Relaxed structures from a DFT study of the etch step (*N)SiF3 + H2O(g) → *NH + SiF3(OH)(g) (H2O breaking the last Si-N back bond; once the site has reacted with 2 HF) on β-Si3N4(0001) with 6.0 OH and 6.0 NH per nm²

They can include metastable forms, forms that only their symmetry keeps from distorting, and reference structures, such as a clean host or a free molecule. Many lattices were held, and may come from another functional. Learned potentials proposed many of the starting structures, and made any amorphous part.

A slab (3 F, 37 H, 60 N, 8 O and 45 Si atoms), relaxed in r2SCAN+rVV10 with the first 60 atoms held:
153
Lattice="13.1581 0 0 -6.5791 11.3953 0 0 0 22.5" pbc="T T F"
H 10.907 0.976 6
H 6.859 1.361 6
H 1.971 1.461 6
H 4.328 4.775 6
H 0.28 5.159 6
H 8.55 5.26 6
H -2.251 8.573 6
H 6.859 8.958 6
H 1.971 9.058 6
H 4.546 1.866 6.36
H -0.657 2.727 6.36
H 9.269 3.005 6.359
H -2.033 5.664 6.36
H 5.922 6.525 6.36
H 2.689 6.803 6.359
H 4.546 9.463 6.36
H -0.657 10.323 6.36
H -3.89 10.602 6.359
N 8.772 0 7.197
Si 10.487 0.212 7.197
Si 7.731 1.379 7.197
Si 1.52 2.207 7.197
N -0.203 2.392 7.197
N 4.609 2.426 7.197
N 8.752 2.779 7.197
N 2.193 3.798 7.197
Si 3.908 4.011 7.197
Si 1.152 5.177 7.197
Si 8.099 6.006 7.197
N -1.97 6.225 7.197
N 6.376 6.191 7.197
N 2.173 6.577 7.197
N -4.386 7.597 7.197
Si -2.672 7.809 7.197
Si 7.731 8.975 7.197
Si 1.52 9.804 7.197
N -0.203 9.989 7.197
N 4.609 10.023 7.197
N -4.406 10.375 7.197
N 4.386 0 8.649
N 10.985 1.02 8.649
N 1.97 1.372 8.649
N 6.783 1.406 8.649
Si 5.059 1.591 8.649
Si -1.152 2.42 8.649
Si 9.251 3.586 8.649
N -2.193 3.799 8.649
N 4.406 4.818 8.649
N 0.203 5.205 8.649
N 8.549 5.171 8.649
Si -1.52 5.389 8.649
Si 5.427 6.218 8.649
Si 2.672 7.384 8.649
N 4.386 7.597 8.649
N -2.173 8.617 8.649
N 1.97 8.969 8.649
N 6.782 9.003 8.649
Si 5.059 9.188 8.649
Si -1.152 10.017 8.649
Si -3.908 11.183 8.649
N 8.766 0.004 10.118
Si 10.487 0.197 10.094
Si 7.737 1.396 10.096
Si 1.503 2.211 10.093
N -0.223 2.4 10.098
N 4.628 2.424 10.096
N 8.768 2.792 10.099
Si 3.909 4.001 10.109
Si 1.158 5.19 10.11
Si 8.091 6.004 10.096
N -1.946 6.206 10.106
N 6.359 6.176 10.098
N 2.181 6.591 10.094
N -4.381 7.59 10.113
Si -2.661 7.792 10.101
Si 7.745 8.98 10.096
Si 1.501 9.811 10.092
N -0.221 9.995 10.099
N 4.616 10.01 10.098
N -4.377 10.366 10.091
N 2.191 3.802 10.164
N 2.007 1.331 11.447
N 6.79 1.437 11.546
N 8.568 5.185 11.535
Si 2.679 7.419 11.537
N 1.945 8.98 11.54
N 6.806 9.013 11.544
N 10.973 0.997 11.551
Si 5.065 1.583 11.551
Si -1.156 2.396 11.564
Si 9.257 3.608 11.556
N 4.377 4.811 11.58
N 0.236 5.213 11.581
Si -1.496 5.379 11.574
Si 5.425 6.212 11.564
N 4.392 7.604 11.641
N -2.155 8.587 11.55
Si 5.095 9.185 11.559
Si -1.161 9.995 11.566
Si -3.903 11.167 11.56
N -2.178 3.791 11.671
N -2.179 11.386 11.674
H 2.038 1.916 12.272
N 6.455 6.207 12.905
N 2.21 6.549 12.935
Si 10.453 0.212 12.998
Si 7.722 1.364 13.004
N -0.182 2.339 12.976
N 4.516 2.444 12.955
N 8.755 2.732 12.956
Si 8.132 6.023 13
N -2.017 6.242 12.972
Si -2.685 7.832 13.026
Si 7.727 8.951 13.028
Si 1.533 9.805 13.009
N -0.165 10 12.972
N 4.567 10.046 12.959
N -4.442 10.343 12.951
H 0.211 1.412 13.123
Si 3.935 4.056 13.062
Si 1.138 5.22 13.066
N -4.374 7.601 13.143
N 2.175 11.391 13.146
N 2.228 3.928 13.509
H 4.039 1.783 13.564
H 9.52 2.67 13.625
H -2.501 5.621 13.624
H 2.985 6.49 13.593
H 4.144 9.41 13.636
H -0.478 10.708 13.638
H -0.756 2.541 13.789
H 5.995 6.431 13.78
H -3.856 10.482 13.769
H 6.012 1.977 14.224
H 8.396 4.252 14.25
H -0.634 5.885 14.153
O 10.925 1.083 14.323
O 6.742 1.341 14.313
O 4.589 4.911 14.309
O 8.64 5.19 14.312
H 1.861 8.039 14.257
O -2.201 8.664 14.34
O 6.771 8.93 14.348
H -1.283 8.969 14.258
O 2.065 8.987 14.321
H 6.092 9.618 14.308
O 0.165 5.357 14.356
F 2.224 1.448 14.589
Si 1.885 2.979 14.865
H 10.45 0.839 15.125
H 4.217 4.684 15.17
F 0.503 2.986 15.601
F 2.939 3.363 16.004

A slab (3 F, 37 H, 60 N, 8 O and 45 Si atoms), relaxed in r2SCAN+rVV10 with the first 60 atoms held:
153
Lattice="13.1581 0 0 -6.5791 11.3953 0 0 0 25" pbc="T T F"
H 10.907 0.976 6
H 6.859 1.361 6
H 1.971 1.461 6
H 4.328 4.775 6
H 0.28 5.159 6
H 8.55 5.26 6
H -2.251 8.573 6
H 6.859 8.958 6
H 1.971 9.058 6
H 4.546 1.866 6.36
H -0.657 2.727 6.36
H 9.269 3.005 6.359
H -2.033 5.664 6.36
H 5.922 6.525 6.36
H 2.689 6.803 6.359
H 4.546 9.463 6.36
H -0.657 10.323 6.36
H -3.89 10.602 6.359
N 8.772 0 7.197
Si 10.487 0.212 7.197
Si 7.731 1.379 7.197
Si 1.52 2.207 7.197
N -0.203 2.392 7.197
N 4.609 2.426 7.197
N 8.752 2.779 7.197
N 2.193 3.798 7.197
Si 3.908 4.011 7.197
Si 1.152 5.177 7.197
Si 8.099 6.006 7.197
N -1.97 6.225 7.197
N 6.376 6.191 7.197
N 2.173 6.577 7.197
N -4.386 7.597 7.197
Si -2.672 7.809 7.197
Si 7.731 8.975 7.197
Si 1.52 9.804 7.197
N -0.203 9.989 7.197
N 4.609 10.023 7.197
N -4.406 10.375 7.197
N 4.386 0 8.649
N 10.985 1.02 8.649
N 1.97 1.372 8.649
N 6.783 1.406 8.649
Si 5.059 1.591 8.649
Si -1.152 2.42 8.649
Si 9.251 3.586 8.649
N -2.193 3.799 8.649
N 4.406 4.818 8.649
N 0.203 5.205 8.649
N 8.549 5.171 8.649
Si -1.52 5.389 8.649
Si 5.427 6.218 8.649
Si 2.672 7.384 8.649
N 4.386 7.597 8.649
N -2.173 8.617 8.649
N 1.97 8.969 8.649
N 6.782 9.003 8.649
Si 5.059 9.188 8.649
Si -1.152 10.017 8.649
Si -3.908 11.183 8.649
N 8.769 0.004 10.114
Si 10.489 0.2 10.095
Si 7.739 1.394 10.095
Si 1.5 2.211 10.097
N -0.225 2.401 10.093
N 4.63 2.419 10.092
N 8.764 2.794 10.099
Si 3.915 3.997 10.109
Si 1.161 5.19 10.11
Si 8.083 6.005 10.096
N -1.946 6.207 10.106
N 6.355 6.186 10.1
N 2.185 6.593 10.097
N -4.383 7.589 10.119
Si -2.66 7.791 10.1
Si 7.745 8.982 10.096
Si 1.504 9.811 10.092
N -0.218 9.989 10.098
N 4.617 10.01 10.099
N -4.378 10.369 10.094
N 2.195 3.802 10.17
N 10.978 1.001 11.548
N 2.007 1.335 11.455
N 6.795 1.43 11.544
Si 5.069 1.573 11.544
N 8.526 5.177 11.546
Si 2.669 7.417 11.548
N 1.949 8.984 11.541
N 6.809 9.024 11.548
Si -1.161 2.406 11.562
Si 9.249 3.609 11.557
N 4.397 4.804 11.575
N 0.241 5.21 11.579
Si -1.49 5.38 11.574
Si 5.413 6.216 11.562
N -2.156 8.584 11.551
Si 5.092 9.194 11.561
Si -1.155 9.988 11.565
Si -3.896 11.176 11.559
N -2.19 3.801 11.658
N 4.39 7.609 11.655
N -2.174 11.376 11.664
H 2.061 1.934 12.274
N -0.176 2.432 12.939
N 4.52 2.43 12.924
N 2.184 6.551 12.944
Si 10.462 0.225 13
Si 7.722 1.363 13.005
N 8.752 2.738 12.964
Si 8.13 6.035 13.005
N -2.017 6.241 12.971
N 6.429 6.246 12.951
Si -2.683 7.828 13.025
Si 7.741 8.98 13.023
Si 1.539 9.811 13.009
N -0.161 9.998 12.973
N 4.569 10.051 12.965
N -4.428 10.369 12.973
N 8.762 0.001 13.137
Si 3.963 4.039 13.072
Si 1.152 5.181 13.062
N -4.379 7.614 13.141
H 0.286 1.566 13.185
H 4.108 1.807 13.613
H 9.533 2.648 13.614
N 2.282 3.95 13.573
H -2.491 5.619 13.629
H 2.95 6.487 13.614
H 6.122 6.957 13.617
H 4.116 9.419 13.627
H -0.475 10.707 13.637
H -3.774 10.428 13.75
H -0.64 2.776 13.769
H 8.448 4.24 14.21
H 5.514 5.154 14.169
H -0.611 5.813 14.224
O 10.939 1.109 14.307
O 6.755 1.32 14.322
H 6.038 1.973 14.298
O 4.613 4.824 14.346
O 8.633 5.19 14.309
H 1.867 8.059 14.296
O -2.213 8.671 14.337
O 6.754 8.908 14.324
H -1.293 8.973 14.266
O 2.083 9.005 14.324
H 6.06 9.584 14.283
O 0.163 5.237 14.355
H 10.514 0.848 15.132
Si 2.085 3.424 15.182
F 3.202 2.322 15.457
F 0.739 2.679 15.519
F 2.276 4.533 16.275

A slab (3 F, 39 H, 60 N, 9 O and 45 Si atoms), relaxed in r2SCAN+rVV10 with the first 60 atoms held:
156
Lattice="13.1581 0 0 -6.5791 11.3953 0 0 0 25" pbc="T T F"
H 10.907 0.976 6
H 6.859 1.361 6
H 1.971 1.461 6
H 4.328 4.775 6
H 0.28 5.159 6
H 8.55 5.26 6
H -2.251 8.573 6
H 6.859 8.958 6
H 1.971 9.058 6
H 4.546 1.866 6.36
H -0.657 2.727 6.36
H 9.269 3.005 6.359
H -2.033 5.664 6.36
H 5.922 6.525 6.36
H 2.689 6.803 6.359
H 4.546 9.463 6.36
H -0.657 10.323 6.36
H -3.89 10.602 6.359
N 8.772 0 7.197
Si 10.487 0.212 7.197
Si 7.731 1.379 7.197
Si 1.52 2.207 7.197
N -0.203 2.392 7.197
N 4.609 2.426 7.197
N 8.752 2.779 7.197
N 2.193 3.798 7.197
Si 3.908 4.011 7.197
Si 1.152 5.177 7.197
Si 8.099 6.006 7.197
N -1.97 6.225 7.197
N 6.376 6.191 7.197
N 2.173 6.577 7.197
N -4.386 7.597 7.197
Si -2.672 7.809 7.197
Si 7.731 8.975 7.197
Si 1.52 9.804 7.197
N -0.203 9.989 7.197
N 4.609 10.023 7.197
N -4.406 10.375 7.197
N 4.386 0 8.649
N 10.985 1.02 8.649
N 1.97 1.372 8.649
N 6.783 1.406 8.649
Si 5.059 1.591 8.649
Si -1.152 2.42 8.649
Si 9.251 3.586 8.649
N -2.193 3.799 8.649
N 4.406 4.818 8.649
N 0.203 5.205 8.649
N 8.549 5.171 8.649
Si -1.52 5.389 8.649
Si 5.427 6.218 8.649
Si 2.672 7.384 8.649
N 4.386 7.597 8.649
N -2.173 8.617 8.649
N 1.97 8.969 8.649
N 6.782 9.003 8.649
Si 5.059 9.188 8.649
Si -1.152 10.017 8.649
Si -3.908 11.183 8.649
N 8.769 0.001 10.118
Si 10.488 0.199 10.096
Si 7.737 1.392 10.096
Si 1.502 2.214 10.096
N -0.224 2.404 10.097
N 4.634 2.421 10.096
N 8.764 2.79 10.097
Si 3.917 3.997 10.107
Si 1.16 5.189 10.109
Si 8.085 6.004 10.096
N -1.945 6.207 10.107
N 6.357 6.186 10.098
N 2.184 6.59 10.093
N -4.379 7.587 10.117
Si -2.658 7.793 10.102
Si 7.747 8.979 10.094
Si 1.5 9.809 10.092
N -0.222 9.992 10.1
N 4.618 10.011 10.098
N -4.378 10.367 10.094
N 2.196 3.805 10.163
N 2.013 1.344 11.451
N 6.798 1.429 11.548
N 8.521 5.171 11.546
Si 2.673 7.413 11.539
N 1.944 8.975 11.54
N 6.808 9.001 11.542
N 10.978 1 11.551
Si 5.073 1.584 11.555
Si -1.162 2.408 11.565
Si 9.247 3.604 11.556
N 4.403 4.804 11.57
N 0.24 5.21 11.582
Si -1.491 5.377 11.572
Si 5.417 6.217 11.557
N 4.391 7.608 11.65
N -2.155 8.585 11.555
Si 5.096 9.191 11.557
Si -1.161 9.997 11.569
Si -3.901 11.182 11.56
N 10.963 3.8 11.653
N -2.177 11.388 11.669
H 2.071 1.923 12.283
N 2.212 6.526 12.933
N -4.439 10.35 12.947
Si 10.465 0.218 13.001
Si 7.725 1.355 13.009
N -0.203 2.455 12.962
N 4.558 2.45 12.956
N 8.757 2.729 12.963
Si 8.127 6.023 13.007
N -2.011 6.237 12.977
N 6.424 6.245 12.958
Si -2.682 7.83 13.03
Si 7.744 8.968 13.015
Si 1.535 9.804 13.008
N -0.163 10.001 12.974
N 4.574 10.045 12.964
Si 3.946 4.049 13.064
Si 1.169 5.153 13.055
N -4.378 7.599 13.142
N 2.186 11.385 13.144
H 0.331 1.621 13.179
N 2.274 3.906 13.528
H 3.02 6.429 13.548
H 4.084 1.809 13.59
H 9.538 2.643 13.613
H -2.501 5.615 13.624
H 6.142 6.995 13.592
H 4.117 9.411 13.621
H -0.476 10.708 13.641
H -0.73 2.697 13.793
H -3.952 10.597 13.802
H 5.431 5.273 14.148
H -0.609 5.884 14.128
H 8.445 4.224 14.205
H 1.907 8 14.162
O 10.937 1.1 14.312
O 6.762 1.315 14.328
H 6.027 1.949 14.286
O 4.53 4.931 14.326
O 8.63 5.174 14.309
O -2.197 8.647 14.349
O 6.757 8.9 14.319
H -1.287 8.971 14.263
O 2.07 8.953 14.3
H 6.073 9.587 14.279
F 2.114 1.464 14.376
O 0.184 5.349 14.356
Si 2.083 2.988 15.003
H 10.507 0.839 15.134
F 0.669 2.821 15.706
H 1.37 5.24 15.749
F 3.443 2.739 15.811
H 2.954 5.145 15.857
O 2.119 4.702 16.085

A slab (3 F, 39 H, 60 N, 9 O and 45 Si atoms), relaxed in r2SCAN+rVV10 with the first 60 atoms held:
156
Lattice="13.1581 0 0 -6.5791 11.3953 0 0 0 25" pbc="T T F"
H 10.907 0.976 6
H 6.859 1.361 6
H 1.971 1.461 6
H 4.328 4.775 6
H 0.28 5.159 6
H 8.55 5.26 6
H -2.251 8.573 6
H 6.859 8.958 6
H 1.971 9.058 6
H 4.546 1.866 6.36
H -0.657 2.727 6.36
H 9.269 3.005 6.359
H -2.033 5.664 6.36
H 5.922 6.525 6.36
H 2.689 6.803 6.359
H 4.546 9.463 6.36
H -0.657 10.323 6.36
H -3.89 10.602 6.359
N 8.772 0 7.197
Si 10.487 0.212 7.197
Si 7.731 1.379 7.197
Si 1.52 2.207 7.197
N -0.203 2.392 7.197
N 4.609 2.426 7.197
N 8.752 2.779 7.197
N 2.193 3.798 7.197
Si 3.908 4.011 7.197
Si 1.152 5.177 7.197
Si 8.099 6.006 7.197
N -1.97 6.225 7.197
N 6.376 6.191 7.197
N 2.173 6.577 7.197
N -4.386 7.597 7.197
Si -2.672 7.809 7.197
Si 7.731 8.975 7.197
Si 1.52 9.804 7.197
N -0.203 9.989 7.197
N 4.609 10.023 7.197
N -4.406 10.375 7.197
N 4.386 0 8.649
N 10.985 1.02 8.649
N 1.97 1.372 8.649
N 6.783 1.406 8.649
Si 5.059 1.591 8.649
Si -1.152 2.42 8.649
Si 9.251 3.586 8.649
N -2.193 3.799 8.649
N 4.406 4.818 8.649
N 0.203 5.205 8.649
N 8.549 5.171 8.649
Si -1.52 5.389 8.649
Si 5.427 6.218 8.649
Si 2.672 7.384 8.649
N 4.386 7.597 8.649
N -2.173 8.617 8.649
N 1.97 8.969 8.649
N 6.782 9.003 8.649
Si 5.059 9.188 8.649
Si -1.152 10.017 8.649
Si -3.908 11.183 8.649
N 8.773 0.008 10.121
Si 10.494 0.205 10.1
Si 7.735 1.395 10.098
Si 1.504 2.212 10.097
N -0.22 2.414 10.092
N 4.63 2.419 10.091
N 8.761 2.793 10.098
Si 3.922 3.996 10.116
Si 1.16 5.19 10.112
Si 8.083 6.003 10.096
N -1.946 6.208 10.104
N 6.355 6.189 10.098
N 2.181 6.592 10.095
N 8.777 7.585 10.118
Si -2.661 7.793 10.101
Si 7.744 8.974 10.093
Si 1.506 9.815 10.091
N -0.216 9.99 10.097
N 4.617 10.012 10.099
N -4.374 10.354 10.086
N 2.199 3.806 10.189
N 2.006 1.321 11.435
N 6.788 1.434 11.548
Si 5.061 1.565 11.543
N 8.52 5.173 11.546
Si 2.661 7.419 11.543
N 1.949 8.986 11.54
N 6.803 9.003 11.542
Si -3.9 11.164 11.549
N 10.998 1.008 11.554
Si -1.149 2.422 11.564
Si 9.242 3.605 11.559
N 4.42 4.799 11.585
N 0.234 5.21 11.583
Si -1.505 5.379 11.569
Si 5.417 6.228 11.56
N -2.152 8.582 11.552
Si 5.09 9.195 11.561
Si -1.154 9.988 11.565
N 10.959 3.801 11.652
N 4.381 7.61 11.657
N -2.177 11.37 11.651
H 2.033 1.84 12.305
N 4.485 2.409 12.921
N -0.144 2.532 12.939
N 6.434 6.268 12.947
N 2.17 6.535 12.929
N -4.44 10.353 12.944
Si 10.468 0.23 13.001
Si 7.715 1.362 13.012
N 8.745 2.737 12.966
Si 8.132 6.035 13.003
N -2.032 6.238 12.967
Si -2.685 7.837 13.029
Si 7.74 8.974 13.017
Si 1.54 9.817 13.008
N -0.159 9.998 12.972
N 4.57 10.053 12.967
N 8.768 0.005 13.133
Si 4.044 4.031 13.095
Si 1.108 5.186 13.082
N -4.378 7.609 13.139
H 0.352 1.688 13.206
H 3.997 1.793 13.57
H 9.523 2.648 13.622
H -2.525 5.617 13.613
H 2.934 6.54 13.602
H 6.14 6.998 13.601
H 4.119 9.42 13.628
H -0.48 10.699 13.641
H -0.671 2.807 13.762
N 2.363 4.075 13.805
H -3.968 10.621 13.801
H 5.59 5.211 14.111
H -0.68 5.852 14.124
F 2.168 1.561 14.22
H 8.434 4.238 14.218
O 10.963 1.144 14.274
O 6.754 1.297 14.329
O 4.727 4.809 14.346
O 8.627 5.188 14.308
H 1.817 8.079 14.335
O -2.198 8.648 14.349
O 6.759 8.909 14.322
H -1.285 8.964 14.277
O 2.086 9.009 14.322
H 6.078 9.599 14.293
H 6.021 1.928 14.353
O 0.107 5.312 14.356
H 2.586 4.769 14.549
H 10.686 0.854 15.149
Si 2.029 2.843 15.313
F 0.582 2.262 15.734
F 3.448 2.411 15.933
O 1.923 4.208 16.286
H 1.036 4.58 16.322

A slab (3 F, 39 H, 60 N, 9 O and 45 Si atoms), relaxed in r2SCAN+rVV10 with the first 60 atoms held:
156
Lattice="13.1581 0 0 -6.5791 11.3953 0 0 0 25" pbc="T T F"
H 10.907 0.976 6
H 6.859 1.361 6
H 1.971 1.461 6
H 4.328 4.775 6
H 0.28 5.159 6
H 8.55 5.26 6
H -2.251 8.573 6
H 6.859 8.958 6
H 1.971 9.058 6
H 4.546 1.866 6.36
H -0.657 2.727 6.36
H 9.269 3.005 6.359
H -2.033 5.664 6.36
H 5.922 6.525 6.36
H 2.689 6.803 6.359
H 4.546 9.463 6.36
H -0.657 10.323 6.36
H -3.89 10.602 6.359
N 8.772 0 7.197
Si 10.487 0.212 7.197
Si 7.731 1.379 7.197
Si 1.52 2.207 7.197
N -0.203 2.392 7.197
N 4.609 2.426 7.197
N 8.752 2.779 7.197
N 2.193 3.798 7.197
Si 3.908 4.011 7.197
Si 1.152 5.177 7.197
Si 8.099 6.006 7.197
N -1.97 6.225 7.197
N 6.376 6.191 7.197
N 2.173 6.577 7.197
N -4.386 7.597 7.197
Si -2.672 7.809 7.197
Si 7.731 8.975 7.197
Si 1.52 9.804 7.197
N -0.203 9.989 7.197
N 4.609 10.023 7.197
N -4.406 10.375 7.197
N 4.386 0 8.649
N 10.985 1.02 8.649
N 1.97 1.372 8.649
N 6.783 1.406 8.649
Si 5.059 1.591 8.649
Si -1.152 2.42 8.649
Si 9.251 3.586 8.649
N -2.193 3.799 8.649
N 4.406 4.818 8.649
N 0.203 5.205 8.649
N 8.549 5.171 8.649
Si -1.52 5.389 8.649
Si 5.427 6.218 8.649
Si 2.672 7.384 8.649
N 4.386 7.597 8.649
N -2.173 8.617 8.649
N 1.97 8.969 8.649
N 6.782 9.003 8.649
Si 5.059 9.188 8.649
Si -1.152 10.017 8.649
Si -3.908 11.183 8.649
N 8.769 0.004 10.118
Si 10.489 0.2 10.097
Si 7.737 1.395 10.097
Si 1.504 2.218 10.088
N -0.222 2.403 10.096
N 4.628 2.415 10.099
N 8.765 2.793 10.1
N 2.195 3.805 10.148
Si 3.918 3.998 10.111
Si 1.16 5.193 10.109
Si 8.085 6.005 10.096
N -1.961 6.205 10.102
N 6.359 6.191 10.098
N 2.188 6.592 10.099
N -4.383 7.59 10.119
Si -2.663 7.792 10.099
Si 7.744 8.98 10.095
Si 1.506 9.81 10.093
N -0.218 9.989 10.098
N 4.617 10.01 10.099
N -4.378 10.365 10.092
N 2.015 1.33 11.439
N 8.529 5.176 11.548
N 1.952 8.981 11.542
N 6.808 9.023 11.548
N 10.98 1.001 11.552
N 6.795 1.435 11.55
Si 5.069 1.574 11.556
Si -1.155 2.406 11.563
Si 9.251 3.607 11.56
N 4.425 4.791 11.572
N 0.226 5.239 11.57
Si -1.498 5.384 11.568
Si 5.42 6.209 11.561
Si 2.675 7.414 11.552
N -2.153 8.582 11.552
Si 5.092 9.189 11.56
Si -1.152 9.987 11.567
Si -3.892 11.169 11.553
N -2.187 3.799 11.664
N 4.395 7.604 11.653
N -2.172 11.374 11.67
H 2.159 1.95 12.227
Si 10.465 0.217 13.002
Si 7.728 1.361 13.009
N -0.165 2.404 12.953
N 4.518 2.419 12.96
N 8.76 2.734 12.966
Si 1.153 5.192 13.043
Si 8.128 6.032 13.007
N -2.017 6.237 12.981
N 6.429 6.245 12.956
N 2.192 6.559 12.958
Si -2.683 7.829 13.026
Si 7.741 8.978 13.021
Si 1.543 9.808 13.011
N -0.157 9.994 12.974
N 4.57 10.044 12.966
N -4.428 10.365 12.966
H 0.311 1.52 13.107
Si 3.943 4.037 13.068
N -4.378 7.611 13.14
N 2.186 11.393 13.14
N 2.261 3.944 13.346
H 4.074 1.786 13.621
H 9.538 2.649 13.621
H -2.528 5.616 13.612
H 2.967 6.465 13.616
H 6.124 6.961 13.617
H 4.113 9.412 13.626
H -0.473 10.701 13.639
H 1.862 3.086 13.702
H -0.705 2.602 13.79
H -3.787 10.439 13.752
H -0.65 5.817 14.131
H 6.025 1.97 14.249
H 8.452 4.24 14.222
H 5.452 5.181 14.18
O 10.957 1.104 14.3
O 6.752 1.33 14.319
O 4.55 4.85 14.344
O 8.642 5.191 14.31
O 0.148 5.28 14.343
H 1.898 8.043 14.254
O -2.211 8.672 14.338
O 6.76 8.909 14.326
H -1.289 8.967 14.271
O 2.085 8.996 14.321
H 6.065 9.585 14.292
H 10.616 0.822 15.156
F 1.594 1.575 15.28
H -0.068 4.052 15.435
O -0.339 3.253 15.954
Si 0.601 2.068 16.422
F -0.3 0.836 16.795
F 1.506 2.402 17.658

A slab (3 F, 39 H, 60 N, 9 O and 45 Si atoms), relaxed in r2SCAN+rVV10 with the first 60 atoms held:
156
Lattice="13.1581 0 0 -6.5791 11.3953 0 0 0 25" pbc="T T F"
H 10.907 0.976 6
H 6.859 1.361 6
H 1.971 1.461 6
H 4.328 4.775 6
H 0.28 5.159 6
H 8.55 5.26 6
H -2.251 8.573 6
H 6.859 8.958 6
H 1.971 9.058 6
H 4.546 1.866 6.36
H -0.657 2.727 6.36
H 9.269 3.005 6.359
H -2.033 5.664 6.36
H 5.922 6.525 6.36
H 2.689 6.803 6.359
H 4.546 9.463 6.36
H -0.657 10.323 6.36
H -3.89 10.602 6.359
N 8.772 0 7.197
Si 10.487 0.212 7.197
Si 7.731 1.379 7.197
Si 1.52 2.207 7.197
N -0.203 2.392 7.197
N 4.609 2.426 7.197
N 8.752 2.779 7.197
N 2.193 3.798 7.197
Si 3.908 4.011 7.197
Si 1.152 5.177 7.197
Si 8.099 6.006 7.197
N -1.97 6.225 7.197
N 6.376 6.191 7.197
N 2.173 6.577 7.197
N -4.386 7.597 7.197
Si -2.672 7.809 7.197
Si 7.731 8.975 7.197
Si 1.52 9.804 7.197
N -0.203 9.989 7.197
N 4.609 10.023 7.197
N -4.406 10.375 7.197
N 4.386 0 8.649
N 10.985 1.02 8.649
N 1.97 1.372 8.649
N 6.783 1.406 8.649
Si 5.059 1.591 8.649
Si -1.152 2.42 8.649
Si 9.251 3.586 8.649
N -2.193 3.799 8.649
N 4.406 4.818 8.649
N 0.203 5.205 8.649
N 8.549 5.171 8.649
Si -1.52 5.389 8.649
Si 5.427 6.218 8.649
Si 2.672 7.384 8.649
N 4.386 7.597 8.649
N -2.173 8.617 8.649
N 1.97 8.969 8.649
N 6.782 9.003 8.649
Si 5.059 9.188 8.649
Si -1.152 10.017 8.649
Si -3.908 11.183 8.649
N 8.769 0.004 10.116
Si 10.489 0.199 10.095
Si 7.737 1.395 10.097
Si 1.503 2.216 10.094
N -0.222 2.401 10.093
N 4.633 2.421 10.093
N 8.763 2.795 10.099
Si 3.919 3.996 10.112
Si 1.162 5.192 10.108
Si 8.083 6.004 10.097
N -1.945 6.207 10.106
N 6.353 6.182 10.102
N 2.183 6.595 10.098
N -4.382 7.588 10.12
Si -2.66 7.791 10.101
Si 7.743 8.979 10.096
Si 1.504 9.812 10.092
N -0.218 9.987 10.097
N 4.617 10.008 10.099
N -4.384 10.368 10.091
N 2.198 3.806 10.168
N 2.019 1.347 11.45
N 10.983 0.998 11.548
N 6.795 1.432 11.55
Si 5.067 1.571 11.547
N 8.529 5.18 11.549
Si 2.665 7.42 11.55
N 1.945 8.986 11.544
N 6.806 9.003 11.547
Si -1.155 2.404 11.562
Si 9.253 3.611 11.556
N 4.401 4.795 11.584
N 0.242 5.21 11.576
Si -1.488 5.375 11.569
Si 5.412 6.212 11.565
N -2.155 8.584 11.555
Si 5.092 9.188 11.56
Si -1.159 9.994 11.562
Si -3.9 11.18 11.551
N -2.178 11.375 11.639
N -2.186 3.797 11.654
N 4.386 7.605 11.657
H 2.089 1.944 12.269
N -0.168 2.433 12.939
N 4.512 2.411 12.938
N 2.178 6.556 12.947
Si 10.465 0.222 12.999
Si 7.726 1.371 13.01
N 8.762 2.741 12.962
Si 8.132 6.039 13.008
N -2.026 6.232 12.964
N 6.433 6.25 12.952
Si -2.681 7.822 13.023
Si 7.741 8.99 13.023
Si 1.533 9.819 13.011
N -0.17 10.005 12.978
N 4.57 10.046 12.965
N -4.459 10.385 12.952
N 8.765 0.004 13.137
Si 3.971 4.025 13.084
Si 1.152 5.181 13.059
H 0.316 1.574 13.169
N -4.374 7.621 13.161
H 4.123 1.761 13.621
H 9.545 2.649 13.61
N 2.289 3.962 13.59
H -2.498 5.607 13.62
H 2.95 6.484 13.61
H 6.124 6.962 13.617
H 4.108 9.415 13.622
H -0.498 10.717 13.638
H -0.633 2.758 13.777
H -3.959 10.677 13.794
H -1.196 8.92 14.144
H 8.451 4.237 14.202
H 5.526 5.152 14.167
H -0.623 5.804 14.207
O 10.944 1.103 14.309
O 6.784 1.336 14.338
H 6.012 1.921 14.297
O 4.627 4.819 14.35
O 0.152 5.231 14.345
O 8.632 5.188 14.311
H 1.868 8.056 14.277
O -2.109 8.62 14.337
O 6.758 8.924 14.328
O 2.071 9.005 14.324
H 6.051 9.586 14.266
O -2.577 11.262 14.992
H 10.503 0.849 15.126
H -2.46 10.302 15.109
Si 2.09 3.509 15.22
F 3.256 2.488 15.588
F 0.779 2.702 15.556
H 3.876 0.251 15.865
F 2.204 4.673 16.268
